Relaxed structures from a DFT study of Ru(CH2CHCHCH2)(PhEt) adsorbed on Ru(0001) precovered with 10.1 H per nm²

They can include metastable forms and reference structures, such as a clean host or a free molecule. Learned potentials proposed many of the starting structures, and made any amorphous part.

A slab (C12H32Ru101), relaxed in rev-vdW-DF2 with the first 50 atoms held:
145
Lattice="13.5531 0 0 -6.7765 11.7373 0 0 0 27.5" pbc="T T F"
Ru 0 1.565 6
Ru 2.711 1.565 6
Ru 5.421 1.565 6
Ru 8.132 1.565 6
Ru 10.842 1.565 6
Ru -1.355 3.912 6
Ru 1.355 3.912 6
Ru 4.066 3.912 6
Ru 6.777 3.912 6
Ru 9.487 3.912 6
Ru -2.711 6.26 6
Ru 0 6.26 6
Ru 2.711 6.26 6
Ru 5.421 6.26 6
Ru 8.132 6.26 6
Ru -4.066 8.607 6
Ru -1.355 8.607 6
Ru 1.355 8.607 6
Ru 4.066 8.607 6
Ru 6.776 8.607 6
Ru -5.421 10.955 6
Ru -2.711 10.955 6
Ru 0 10.955 6
Ru 2.711 10.955 6
Ru 5.421 10.955 6
Ru 1.355 0.782 8.138
Ru 4.066 0.782 8.138
Ru 6.777 0.782 8.138
Ru 9.487 0.782 8.138
Ru 12.198 0.782 8.138
Ru 0 3.13 8.138
Ru 2.711 3.13 8.138
Ru 5.421 3.13 8.138
Ru 8.132 3.13 8.138
Ru 10.843 3.13 8.138
Ru -1.355 5.477 8.138
Ru 1.355 5.477 8.138
Ru 4.066 5.477 8.138
Ru 6.777 5.477 8.138
Ru 9.487 5.477 8.138
Ru -2.711 7.825 8.138
Ru 0 7.825 8.138
Ru 2.711 7.825 8.138
Ru 5.421 7.825 8.138
Ru 8.132 7.825 8.138
Ru -4.066 10.172 8.138
Ru -1.355 10.172 8.138
Ru 1.355 10.172 8.138
Ru 4.066 10.172 8.138
Ru 6.777 10.172 8.138
Ru -0.003 6.26 10.242
Ru 8.133 6.251 10.234
Ru -4.054 8.606 10.248
Ru 0.007 1.575 10.273
Ru 2.714 1.566 10.258
Ru 5.422 1.565 10.26
Ru 8.132 1.569 10.266
Ru 10.846 1.557 10.256
Ru -1.35 3.922 10.255
Ru 1.358 3.908 10.26
Ru 4.068 3.911 10.262
Ru 6.777 3.912 10.266
Ru 9.498 3.91 10.277
Ru -2.72 6.263 10.265
Ru 2.715 6.257 10.276
Ru 5.422 6.252 10.262
Ru -1.358 8.601 10.271
Ru 1.36 8.602 10.274
Ru 4.072 8.604 10.269
Ru 6.782 8.608 10.252
Ru -5.411 10.954 10.264
Ru -2.712 10.953 10.262
Ru 0.003 10.955 10.27
Ru 2.715 10.95 10.255
Ru 5.429 10.957 10.274
Ru -1.348 5.497 12.336
Ru 6.788 5.478 12.339
Ru 0 7.804 12.348
Ru 5.434 7.831 12.346
Ru 8.148 7.83 12.32
Ru -4.056 10.165 12.332
Ru -1.353 10.175 12.344
Ru 6.783 10.157 12.346
Ru 1.342 0.769 12.39
Ru 4.071 0.763 12.389
Ru 6.787 0.772 12.388
Ru 9.507 0.79 12.373
Ru 12.203 0.785 12.362
Ru 2.701 3.141 12.382
Ru 5.444 3.139 12.388
Ru 8.129 3.121 12.351
Ru 10.872 3.102 12.356
Ru -0.038 3.164 12.375
Ru 9.482 5.436 12.408
Ru 1.33 5.476 12.366
Ru 4.085 5.487 12.39
Ru 2.72 7.828 12.397
Ru 1.368 10.174 12.386
Ru 4.075 10.172 12.387
Ru -2.671 7.823 12.467
H 0.022 0.002 13.434
H 5.406 0.011 13.425
H 10.843 0.023 13.433
H 1.349 2.345 13.387
H 4.06 2.343 13.402
H 6.784 2.371 13.438
H 9.482 2.365 13.393
H 2.695 4.687 13.416
H 5.438 4.696 13.43
H 1.36 7.02 13.419
H 4.103 7.034 13.433
H 0.006 9.391 13.371
H 2.705 9.392 13.443
H 5.469 9.359 13.43
H -4.062 11.723 13.425
H 1.356 11.732 13.429
C 8.422 6.308 14.311
C 8.569 7.744 14.424
Ru -1.575 4.272 14.501
H 7.422 5.89 14.537
C -3.619 8.258 14.492
C 9.541 5.426 14.628
C -2.484 7.415 14.77
H -3.527 9.32 14.753
H -0.356 7.808 14.88
H 7.78 8.311 14.929
H -1.486 10.124 15.046
H 9.229 4.469 15.059
C -2.762 6.003 15.135
H 12.087 1.712 15.326
H 0.438 2.712 15.418
H 10.292 2.042 15.478
H 1.082 4.423 15.453
C -1.264 7.988 15.487
C 11.306 2.431 15.586
C 0.214 3.771 15.576
C -1.328 9.45 15.905
H -2.633 5.879 16.223
H -1.111 7.367 16.39
H -0.379 9.751 16.375
C 11.536 3.457 16.533
C -0.781 4.155 16.529
H -2.141 9.628 16.627
H 10.704 3.859 17.119
H -0.677 5.063 17.128

A slab (C12H32Ru101), relaxed in rev-vdW-DF2 with the first 50 atoms held:
145
Lattice="13.5531 0 0 -6.7765 11.7373 0 0 0 27.5" pbc="T T F"
Ru 0 1.565 6
Ru 2.711 1.565 6
Ru 5.421 1.565 6
Ru 8.132 1.565 6
Ru 10.842 1.565 6
Ru -1.355 3.912 6
Ru 1.355 3.912 6
Ru 4.066 3.912 6
Ru 6.777 3.912 6
Ru 9.487 3.912 6
Ru -2.711 6.26 6
Ru 0 6.26 6
Ru 2.711 6.26 6
Ru 5.421 6.26 6
Ru 8.132 6.26 6
Ru -4.066 8.607 6
Ru -1.355 8.607 6
Ru 1.355 8.607 6
Ru 4.066 8.607 6
Ru 6.776 8.607 6
Ru -5.421 10.955 6
Ru -2.711 10.955 6
Ru 0 10.955 6
Ru 2.711 10.955 6
Ru 5.421 10.955 6
Ru 1.355 0.782 8.138
Ru 4.066 0.782 8.138
Ru 6.777 0.782 8.138
Ru 9.487 0.782 8.138
Ru 12.198 0.782 8.138
Ru 0 3.13 8.138
Ru 2.711 3.13 8.138
Ru 5.421 3.13 8.138
Ru 8.132 3.13 8.138
Ru 10.843 3.13 8.138
Ru -1.355 5.477 8.138
Ru 1.355 5.477 8.138
Ru 4.066 5.477 8.138
Ru 6.777 5.477 8.138
Ru 9.487 5.477 8.138
Ru -2.711 7.825 8.138
Ru 0 7.825 8.138
Ru 2.711 7.825 8.138
Ru 5.421 7.825 8.138
Ru 8.132 7.825 8.138
Ru -4.066 10.172 8.138
Ru -1.355 10.172 8.138
Ru 1.355 10.172 8.138
Ru 4.066 10.172 8.138
Ru 6.777 10.172 8.138
Ru -1.353 3.908 10.241
Ru 8.137 6.247 10.236
Ru 0.007 6.269 10.231
Ru -4.052 8.605 10.248
Ru 0.006 1.576 10.278
Ru 2.712 1.567 10.259
Ru 5.42 1.563 10.256
Ru 8.132 1.569 10.263
Ru 10.844 1.559 10.255
Ru 1.354 3.906 10.263
Ru 4.068 3.909 10.266
Ru 6.774 3.915 10.26
Ru 9.493 3.913 10.28
Ru -2.725 6.27 10.288
Ru 2.714 6.254 10.276
Ru 5.422 6.251 10.264
Ru -1.363 8.6 10.278
Ru 1.358 8.605 10.277
Ru 4.072 8.605 10.268
Ru 6.783 8.608 10.252
Ru 2.713 10.95 10.255
Ru -5.411 10.956 10.265
Ru -2.714 10.952 10.264
Ru 0 10.954 10.272
Ru 5.427 10.958 10.275
Ru 8.097 3.107 12.335
Ru -1.335 5.488 12.306
Ru 1.356 5.482 12.35
Ru 6.786 5.459 12.341
Ru 0 7.815 12.345
Ru 5.427 7.835 12.342
Ru 8.144 7.832 12.315
Ru -4.055 10.168 12.333
Ru 6.778 10.158 12.346
Ru 1.342 0.769 12.393
Ru 4.085 0.775 12.39
Ru 6.782 0.8 12.366
Ru 9.486 0.797 12.375
Ru 12.199 0.789 12.365
Ru 2.693 3.144 12.387
Ru 5.465 3.122 12.363
Ru 10.872 3.112 12.353
Ru -0.059 3.152 12.38
Ru 9.487 5.428 12.425
Ru 4.085 5.486 12.391
Ru 2.72 7.829 12.395
Ru -1.352 10.171 12.35
Ru 1.366 10.174 12.386
Ru 4.073 10.175 12.387
Ru -2.688 7.829 12.496
H 0.019 0.002 13.434
H 5.408 0.039 13.426
H 8.13 0.019 13.424
H 10.836 0.027 13.425
H 1.337 2.349 13.395
H 4.074 2.338 13.401
H 9.459 2.354 13.38
H 2.688 4.686 13.427
H 5.456 4.678 13.427
H 1.367 7.03 13.418
H 4.108 7.033 13.434
H 0.006 9.389 13.384
H 2.707 9.395 13.441
H 5.467 9.364 13.431
H -4.057 11.727 13.42
H -0.739 5.57 14.011
C 8.33 6.347 14.289
C 8.48 7.782 14.421
H 7.322 5.938 14.5
C -3.709 8.293 14.514
Ru -1.783 4.309 14.565
C 9.43 5.456 14.658
C -2.587 7.446 14.801
H -3.617 9.36 14.758
H -0.453 7.798 14.916
H 7.681 8.352 14.905
H -1.546 10.136 15.019
H 9.08 4.519 15.105
C -2.896 6.039 15.209
H 11.918 1.7 15.38
H 10.114 2.009 15.49
H 0.194 2.662 15.473
H 0.892 4.353 15.508
C -1.361 8.009 15.513
C 11.121 2.408 15.619
C 0.005 3.727 15.631
C -1.398 9.482 15.895
H -2.824 5.962 16.308
H -1.227 7.409 16.433
H -0.445 9.78 16.357
C 11.317 3.454 16.548
C -0.989 4.143 16.571
H -2.208 9.694 16.611
H 10.476 3.854 17.122
H -0.872 5.041 17.18

A slab (C12H32Ru101), relaxed in rev-vdW-DF2 with the first 50 atoms held:
145
Lattice="13.5531 0 0 -6.7765 11.7373 0 0 0 27.5" pbc="T T F"
Ru 0 1.565 6
Ru 2.711 1.565 6
Ru 5.421 1.565 6
Ru 8.132 1.565 6
Ru 10.842 1.565 6
Ru -1.355 3.912 6
Ru 1.355 3.912 6
Ru 4.066 3.912 6
Ru 6.777 3.912 6
Ru 9.487 3.912 6
Ru -2.711 6.26 6
Ru 0 6.26 6
Ru 2.711 6.26 6
Ru 5.421 6.26 6
Ru 8.132 6.26 6
Ru -4.066 8.607 6
Ru -1.355 8.607 6
Ru 1.355 8.607 6
Ru 4.066 8.607 6
Ru 6.776 8.607 6
Ru -5.421 10.955 6
Ru -2.711 10.955 6
Ru 0 10.955 6
Ru 2.711 10.955 6
Ru 5.421 10.955 6
Ru 1.355 0.782 8.138
Ru 4.066 0.782 8.138
Ru 6.777 0.782 8.138
Ru 9.487 0.782 8.138
Ru 12.198 0.782 8.138
Ru 0 3.13 8.138
Ru 2.711 3.13 8.138
Ru 5.421 3.13 8.138
Ru 8.132 3.13 8.138
Ru 10.843 3.13 8.138
Ru -1.355 5.477 8.138
Ru 1.355 5.477 8.138
Ru 4.066 5.477 8.138
Ru 6.777 5.477 8.138
Ru 9.487 5.477 8.138
Ru -2.711 7.825 8.138
Ru 0 7.825 8.138
Ru 2.711 7.825 8.138
Ru 5.421 7.825 8.138
Ru 8.132 7.825 8.138
Ru -4.066 10.172 8.138
Ru -1.355 10.172 8.138
Ru 1.355 10.172 8.138
Ru 4.066 10.172 8.138
Ru 6.777 10.172 8.138
Ru -1.355 3.914 10.24
Ru 8.135 6.263 10.235
Ru 2.715 10.948 10.249
Ru 0.005 1.556 10.256
Ru 2.711 1.567 10.258
Ru 5.427 1.564 10.26
Ru 8.135 1.562 10.269
Ru 10.849 1.57 10.261
Ru 1.356 3.913 10.273
Ru 4.067 3.911 10.263
Ru 6.781 3.911 10.264
Ru 9.499 3.91 10.273
Ru -2.731 6.279 10.258
Ru 0.003 6.259 10.252
Ru 2.714 6.256 10.272
Ru 5.426 6.255 10.269
Ru -4.056 8.605 10.255
Ru -1.357 8.603 10.274
Ru 1.361 8.595 10.277
Ru 4.069 8.603 10.272
Ru 6.785 8.605 10.263
Ru -5.41 10.95 10.264
Ru -2.709 10.952 10.253
Ru 0 10.957 10.269
Ru 5.421 10.958 10.256
Ru 12.183 0.77 12.335
Ru 8.138 3.103 12.339
Ru 10.886 3.108 12.345
Ru -1.343 5.479 12.307
Ru 6.783 5.488 12.333
Ru -4.036 10.187 12.349
Ru -1.366 10.168 12.348
Ru 1.342 0.792 12.385
Ru 4.067 0.764 12.384
Ru 6.788 0.776 12.391
Ru 9.533 0.774 12.355
Ru 2.718 3.134 12.381
Ru 5.449 3.135 12.39
Ru -0.028 3.152 12.366
Ru 9.498 5.421 12.398
Ru 1.276 5.45 12.439
Ru 4.095 5.483 12.389
Ru 0.006 7.814 12.351
Ru 2.726 7.83 12.4
Ru 5.432 7.81 12.355
Ru 8.163 7.777 12.383
Ru 1.385 10.185 12.383
Ru 4.071 10.188 12.358
Ru 6.743 10.184 12.372
Ru -2.659 7.803 12.474
H 8.09 9.42 13.306
H 5.412 0.017 13.416
H 13.541 0.013 13.429
H 4.07 2.345 13.411
H 9.535 2.324 13.405
H 1.345 2.35 13.392
H 6.788 2.369 13.44
H 2.708 4.699 13.396
H 5.445 4.694 13.432
H 1.381 7.021 13.42
H 4.087 7.028 13.444
H 0.012 9.406 13.363
H 2.707 9.408 13.44
H 5.457 9.39 13.431
H -4.051 11.73 13.429
H 1.382 11.724 13.427
C 8.693 5.889 14.444
Ru -0.591 4.663 14.538
C 8.674 7.336 14.486
C -3.584 8.004 14.549
C 9.935 5.163 14.555
H 7.763 5.359 14.691
C -2.342 7.32 14.755
H -3.618 9.065 14.816
H 9.835 4.123 14.881
H -1.651 10.12 14.94
C -2.395 5.852 15.038
H 7.837 7.813 15.011
H -0.267 7.912 14.989
H 12.164 2.003 15.327
H 0.407 2.338 15.402
C -0.604 2.73 15.543
C -1.231 8.046 15.512
H 1.775 4.117 15.56
C 1.142 4.976 15.804
H 1.671 5.931 15.797
C -1.445 9.517 15.84
H -2.307 5.72 16.134
H -0.541 9.937 16.305
C -0.868 3.734 16.515
H -1.108 7.499 16.466
H -2.286 9.661 16.536
C 0.013 4.838 16.659
H -1.838 3.772 17.02
H -0.313 5.68 17.274

A slab (C12H32Ru101), relaxed in rev-vdW-DF2 with the first 50 atoms held:
145
Lattice="13.5531 0 0 -6.7765 11.7373 0 0 0 27.5" pbc="T T F"
Ru 0 1.565 6
Ru 2.711 1.565 6
Ru 5.421 1.565 6
Ru 8.132 1.565 6
Ru 10.842 1.565 6
Ru -1.355 3.912 6
Ru 1.355 3.912 6
Ru 4.066 3.912 6
Ru 6.777 3.912 6
Ru 9.487 3.912 6
Ru -2.711 6.26 6
Ru 0 6.26 6
Ru 2.711 6.26 6
Ru 5.421 6.26 6
Ru 8.132 6.26 6
Ru -4.066 8.607 6
Ru -1.355 8.607 6
Ru 1.355 8.607 6
Ru 4.066 8.607 6
Ru 6.776 8.607 6
Ru -5.421 10.955 6
Ru -2.711 10.955 6
Ru 0 10.955 6
Ru 2.711 10.955 6
Ru 5.421 10.955 6
Ru 1.355 0.782 8.138
Ru 4.066 0.782 8.138
Ru 6.777 0.782 8.138
Ru 9.487 0.782 8.138
Ru 12.198 0.782 8.138
Ru 0 3.13 8.138
Ru 2.711 3.13 8.138
Ru 5.421 3.13 8.138
Ru 8.132 3.13 8.138
Ru 10.843 3.13 8.138
Ru -1.355 5.477 8.138
Ru 1.355 5.477 8.138
Ru 4.066 5.477 8.138
Ru 6.777 5.477 8.138
Ru 9.487 5.477 8.138
Ru -2.711 7.825 8.138
Ru 0 7.825 8.138
Ru 2.711 7.825 8.138
Ru 5.421 7.825 8.138
Ru 8.132 7.825 8.138
Ru -4.066 10.172 8.138
Ru -1.355 10.172 8.138
Ru 1.355 10.172 8.138
Ru 4.066 10.172 8.138
Ru 6.777 10.172 8.138
Ru -1.352 3.908 10.241
Ru 8.137 6.247 10.237
Ru 0.006 6.268 10.226
Ru -4.05 8.604 10.249
Ru 0.006 1.575 10.277
Ru 2.714 1.568 10.262
Ru 5.422 1.565 10.261
Ru 8.132 1.568 10.267
Ru 10.844 1.559 10.255
Ru 1.353 3.91 10.267
Ru 4.066 3.909 10.263
Ru 6.775 3.913 10.267
Ru 9.498 3.913 10.278
Ru -2.726 6.27 10.286
Ru 2.715 6.256 10.271
Ru 5.423 6.252 10.262
Ru -1.359 8.599 10.277
Ru 1.358 8.606 10.271
Ru 4.071 8.604 10.273
Ru 6.782 8.607 10.255
Ru -5.412 10.954 10.266
Ru -2.712 10.952 10.267
Ru 0 10.954 10.271
Ru 2.715 10.95 10.255
Ru 5.428 10.957 10.276
Ru -1.326 5.493 12.303
Ru 1.356 5.51 12.332
Ru 6.786 5.477 12.341
Ru 0.025 7.801 12.328
Ru 5.431 7.835 12.346
Ru 8.147 7.831 12.319
Ru -4.055 10.166 12.333
Ru 6.78 10.157 12.346
Ru 1.343 0.769 12.393
Ru 4.07 0.765 12.391
Ru 6.785 0.772 12.39
Ru 9.505 0.785 12.373
Ru 12.2 0.787 12.364
Ru -0.051 3.143 12.373
Ru 2.693 3.14 12.388
Ru 5.442 3.14 12.388
Ru 8.126 3.119 12.354
Ru 10.874 3.108 12.354
Ru 9.484 5.432 12.423
Ru 4.066 5.497 12.392
Ru 2.701 7.817 12.368
Ru -1.358 10.172 12.351
Ru 1.37 10.156 12.385
Ru 4.077 10.17 12.388
Ru -2.679 7.828 12.493
H 0.018 0.004 13.434
H 5.41 0.013 13.426
H 10.841 0.024 13.434
H 4.058 2.348 13.405
H 1.336 2.353 13.398
H 6.786 2.372 13.44
H 9.481 2.364 13.383
H 2.685 4.713 13.422
H 5.429 4.7 13.423
H 4.085 7.028 13.431
H 0.023 9.371 13.373
H 2.691 9.379 13.438
H 5.462 9.359 13.435
H -4.062 11.721 13.428
H 1.357 11.73 13.422
H -0.643 5.555 13.972
C 8.365 6.344 14.297
C 8.521 7.779 14.426
H 7.357 5.935 14.509
C -3.666 8.286 14.515
Ru -1.721 4.3 14.557
C 9.465 5.45 14.653
C -2.543 7.432 14.785
H -3.57 9.35 14.769
H -0.404 7.781 14.856
H 7.725 8.351 14.914
H -1.499 10.118 15.018
H 9.122 4.509 15.095
C -2.853 6.027 15.194
H 11.97 1.698 15.38
H 10.167 2.015 15.481
H 0.249 2.659 15.476
H 0.948 4.35 15.508
C -1.301 7.984 15.478
C 11.175 2.411 15.613
C 0.059 3.725 15.631
C -1.33 9.452 15.88
H -2.776 5.95 16.293
H -0.367 9.745 16.323
H -1.141 7.37 16.384
C 11.37 3.456 16.543
C -0.936 4.144 16.568
H -2.124 9.651 16.617
H 10.528 3.859 17.113
H -0.82 5.044 17.177

A slab (C12H32Ru101), relaxed in rev-vdW-DF2 with the first 50 atoms held:
145
Lattice="13.5531 0 0 -6.7765 11.7373 0 0 0 27.5" pbc="T T F"
Ru 0 1.565 6
Ru 2.711 1.565 6
Ru 5.421 1.565 6
Ru 8.132 1.565 6
Ru 10.842 1.565 6
Ru -1.355 3.912 6
Ru 1.355 3.912 6
Ru 4.066 3.912 6
Ru 6.777 3.912 6
Ru 9.487 3.912 6
Ru -2.711 6.26 6
Ru 0 6.26 6
Ru 2.711 6.26 6
Ru 5.421 6.26 6
Ru 8.132 6.26 6
Ru -4.066 8.607 6
Ru -1.355 8.607 6
Ru 1.355 8.607 6
Ru 4.066 8.607 6
Ru 6.776 8.607 6
Ru -5.421 10.955 6
Ru -2.711 10.955 6
Ru 0 10.955 6
Ru 2.711 10.955 6
Ru 5.421 10.955 6
Ru 1.355 0.782 8.138
Ru 4.066 0.782 8.138
Ru 6.777 0.782 8.138
Ru 9.487 0.782 8.138
Ru 12.198 0.782 8.138
Ru 0 3.13 8.138
Ru 2.711 3.13 8.138
Ru 5.421 3.13 8.138
Ru 8.132 3.13 8.138
Ru 10.843 3.13 8.138
Ru -1.355 5.477 8.138
Ru 1.355 5.477 8.138
Ru 4.066 5.477 8.138
Ru 6.777 5.477 8.138
Ru 9.487 5.477 8.138
Ru -2.711 7.825 8.138
Ru 0 7.825 8.138
Ru 2.711 7.825 8.138
Ru 5.421 7.825 8.138
Ru 8.132 7.825 8.138
Ru -4.066 10.172 8.138
Ru -1.355 10.172 8.138
Ru 1.355 10.172 8.138
Ru 4.066 10.172 8.138
Ru 6.777 10.172 8.138
Ru 0.004 1.565 10.269
Ru 2.707 1.565 10.261
Ru 5.418 1.564 10.267
Ru 8.132 1.566 10.256
Ru 10.849 1.561 10.259
Ru -1.356 3.911 10.265
Ru 1.362 3.907 10.26
Ru 4.071 3.914 10.257
Ru 6.777 3.909 10.275
Ru 9.487 3.913 10.259
Ru -2.706 6.26 10.27
Ru 0.005 6.255 10.262
Ru 2.703 6.263 10.262
Ru 5.423 6.259 10.265
Ru 8.132 6.26 10.268
Ru -4.064 8.604 10.266
Ru -1.353 8.604 10.256
Ru 1.361 8.607 10.263
Ru 4.071 8.607 10.251
Ru 6.775 8.61 10.273
Ru 0.001 10.948 10.269
Ru -5.419 10.95 10.262
Ru -2.706 10.96 10.26
Ru 2.707 10.958 10.262
Ru 5.42 10.955 10.264
Ru 1.361 0.764 12.344
Ru 4.037 0.779 12.346
Ru 2.725 3.131 12.339
Ru 1.369 5.458 12.345
Ru 4.039 5.478 12.34
Ru 2.738 7.819 12.342
Ru -4.053 10.184 12.342
Ru 6.78 0.797 12.387
Ru 9.487 0.789 12.364
Ru 12.212 0.776 12.368
Ru 0.017 3.149 12.369
Ru 5.388 3.13 12.369
Ru 8.159 3.117 12.364
Ru 10.836 3.124 12.363
Ru -1.33 5.464 12.366
Ru 6.753 5.487 12.395
Ru 9.492 5.455 12.394
Ru -2.71 7.842 12.364
Ru 0.003 7.826 12.395
Ru 5.395 7.817 12.365
Ru 8.151 7.839 12.392
Ru -1.388 10.167 12.36
Ru 1.382 10.159 12.367
Ru 4.055 10.151 12.362
Ru 6.79 10.213 12.37
H 8.145 0.008 13.421
H -1.351 2.346 13.41
H 6.785 2.329 13.411
H 1.369 2.366 13.413
H 5.37 4.707 13.426
H 8.14 4.683 13.424
H 10.848 4.672 13.428
H 1.377 7.034 13.413
H 6.76 7.045 13.421
H -4.061 7.057 13.428
H -1.329 7.057 13.425
H -5.414 9.432 13.426
H -0.002 9.371 13.417
H 5.379 9.39 13.417
H -1.365 11.735 13.393
H 4.067 11.73 13.407
H -3.13 9.942 14.839
H 2.332 0.729 15.484
H 3.091 3.121 15.525
C 3.39 0.96 15.639
C 3.813 2.318 15.697
C 5.183 2.625 15.918
C -2.996 10.218 15.911
C -2.479 11.632 15.932
H 5.518 3.663 15.955
H -1.16 9.043 16.063
C 5.666 0.209 16.178
C 6.087 1.57 16.195
H -4.012 10.209 16.339
H 7.125 1.802 16.442
H -0.393 11.157 16.397
H -2.628 8.187 16.554
C -2.123 9.163 16.581
Ru 4.389 1.369 17.608
H -1.924 9.419 17.633
H -4.337 11.358 18.759
H 1.962 2.087 18.949
C 3.242 0.283 19.094
C 2.953 1.683 19.171
H 3.904 3.649 19.273
C 5.36 1.99 19.45
C 4.056 2.571 19.356
H 6.217 2.665 19.391
H -2.849 11.559 19.811
H 5.531 1.109 20.074

A slab (C12H32Ru101), relaxed in rev-vdW-DF2 with the first 50 atoms held:
145
Lattice="13.5531 0 0 -6.7765 11.7373 0 0 0 27.5" pbc="T T F"
Ru 0 1.565 6
Ru 2.711 1.565 6
Ru 5.421 1.565 6
Ru 8.132 1.565 6
Ru 10.842 1.565 6
Ru -1.355 3.912 6
Ru 1.355 3.912 6
Ru 4.066 3.912 6
Ru 6.776 3.912 6
Ru 9.487 3.912 6
Ru -2.711 6.26 6
Ru 0 6.26 6
Ru 2.711 6.26 6
Ru 5.421 6.26 6
Ru 8.132 6.26 6
Ru -4.066 8.607 6
Ru -1.355 8.607 6
Ru 1.355 8.607 6
Ru 4.066 8.607 6
Ru 6.776 8.607 6
Ru -5.421 10.955 6
Ru -2.711 10.955 6
Ru 0 10.955 6
Ru 2.711 10.955 6
Ru 5.421 10.955 6
Ru 1.355 0.782 8.138
Ru 4.066 0.782 8.138
Ru 6.776 0.782 8.138
Ru 9.487 0.782 8.138
Ru 12.198 0.782 8.138
Ru 0 3.13 8.138
Ru 2.711 3.13 8.138
Ru 5.421 3.13 8.138
Ru 8.132 3.13 8.138
Ru 10.842 3.13 8.138
Ru -1.355 5.477 8.138
Ru 1.355 5.477 8.138
Ru 4.066 5.477 8.138
Ru 6.776 5.477 8.138
Ru 9.487 5.477 8.138
Ru -2.711 7.825 8.138
Ru 0 7.825 8.138
Ru 2.711 7.825 8.138
Ru 5.421 7.825 8.138
Ru 8.132 7.825 8.138
Ru -4.066 10.172 8.138
Ru -1.355 10.172 8.138
Ru 1.355 10.172 8.138
Ru 4.066 10.172 8.138
Ru 6.776 10.172 8.138
Ru -0.006 1.569 10.255
Ru 2.709 1.561 10.256
Ru 5.423 1.564 10.266
Ru 8.136 1.566 10.261
Ru 10.844 1.558 10.27
Ru -1.352 3.912 10.264
Ru 1.365 3.909 10.254
Ru 4.064 3.913 10.27
Ru 6.774 3.912 10.268
Ru 9.491 3.911 10.26
Ru -2.711 6.256 10.27
Ru -0.001 6.26 10.259
Ru 2.708 6.26 10.265
Ru 5.425 6.254 10.26
Ru 8.136 6.261 10.258
Ru -4.065 8.607 10.268
Ru -1.356 8.605 10.264
Ru 1.361 8.607 10.271
Ru 4.07 8.603 10.263
Ru 6.77 8.608 10.263
Ru 0 10.95 10.261
Ru -5.42 10.957 10.256
Ru -2.712 10.959 10.276
Ru 2.714 10.954 10.26
Ru 5.429 10.951 10.263
Ru 1.337 0.786 12.336
Ru 0.022 3.13 12.339
Ru 2.71 3.106 12.343
Ru 6.797 5.49 12.344
Ru 5.435 7.804 12.345
Ru 8.106 7.821 12.342
Ru 6.807 10.159 12.344
Ru 4.047 0.825 12.371
Ru 6.794 0.772 12.367
Ru 9.458 0.768 12.368
Ru 12.24 0.778 12.366
Ru 5.416 3.135 12.367
Ru 8.131 3.133 12.363
Ru 10.852 3.148 12.395
Ru -1.336 5.467 12.364
Ru 1.348 5.454 12.362
Ru 4.079 5.497 12.369
Ru 9.446 5.474 12.367
Ru -2.73 7.831 12.394
Ru 0.006 7.8 12.394
Ru 2.738 7.809 12.367
Ru -4.099 10.169 12.366
Ru -1.339 10.181 12.389
Ru 1.359 10.199 12.367
Ru 4.07 10.171 12.394
H 2.661 0.041 13.407
H 5.416 0.012 13.389
H -1.313 2.347 13.42
H 6.778 2.358 13.406
H 9.481 2.358 13.417
H 2.688 4.671 13.41
H 5.423 4.726 13.423
H 10.839 4.678 13.424
H -1.344 7.036 13.429
H 1.359 7.013 13.421
H 9.441 7.043 13.428
H -2.724 9.385 13.407
H 0.017 9.392 13.414
H 2.732 9.404 13.424
H 5.441 9.384 13.414
H 4.072 11.722 13.411
H -4.28 10.165 15.111
H -3.061 8.131 15.877
C 4.099 0.675 16.043
C 6.55 0.902 15.97
C 5.26 1.496 16.047
H 7.447 1.523 15.969
H -1.162 9.314 16.036
C -1.277 10.397 16.01
H 0.87 10.763 16.009
C -0.118 11.227 15.996
H 3.111 1.136 16.109
H 5.157 2.583 16.067
C -3.832 10.161 16.128
C -2.573 10.988 16.07
C -3.665 8.717 16.588
H -4.646 8.227 16.656
H -4.563 10.685 16.766
H -3.183 8.667 17.576
Ru 5.434 0.085 17.746
H 1.147 11.456 19.118
H -3.746 11.425 19.241
C 0.078 11.428 19.343
C -2.666 11.41 19.41
C 4.766 0.931 19.599
C 6.193 0.939 19.564
H 4.219 1.877 19.62
H 6.729 1.891 19.555
H -2.313 10.519 19.938
H -0.238 10.53 19.879
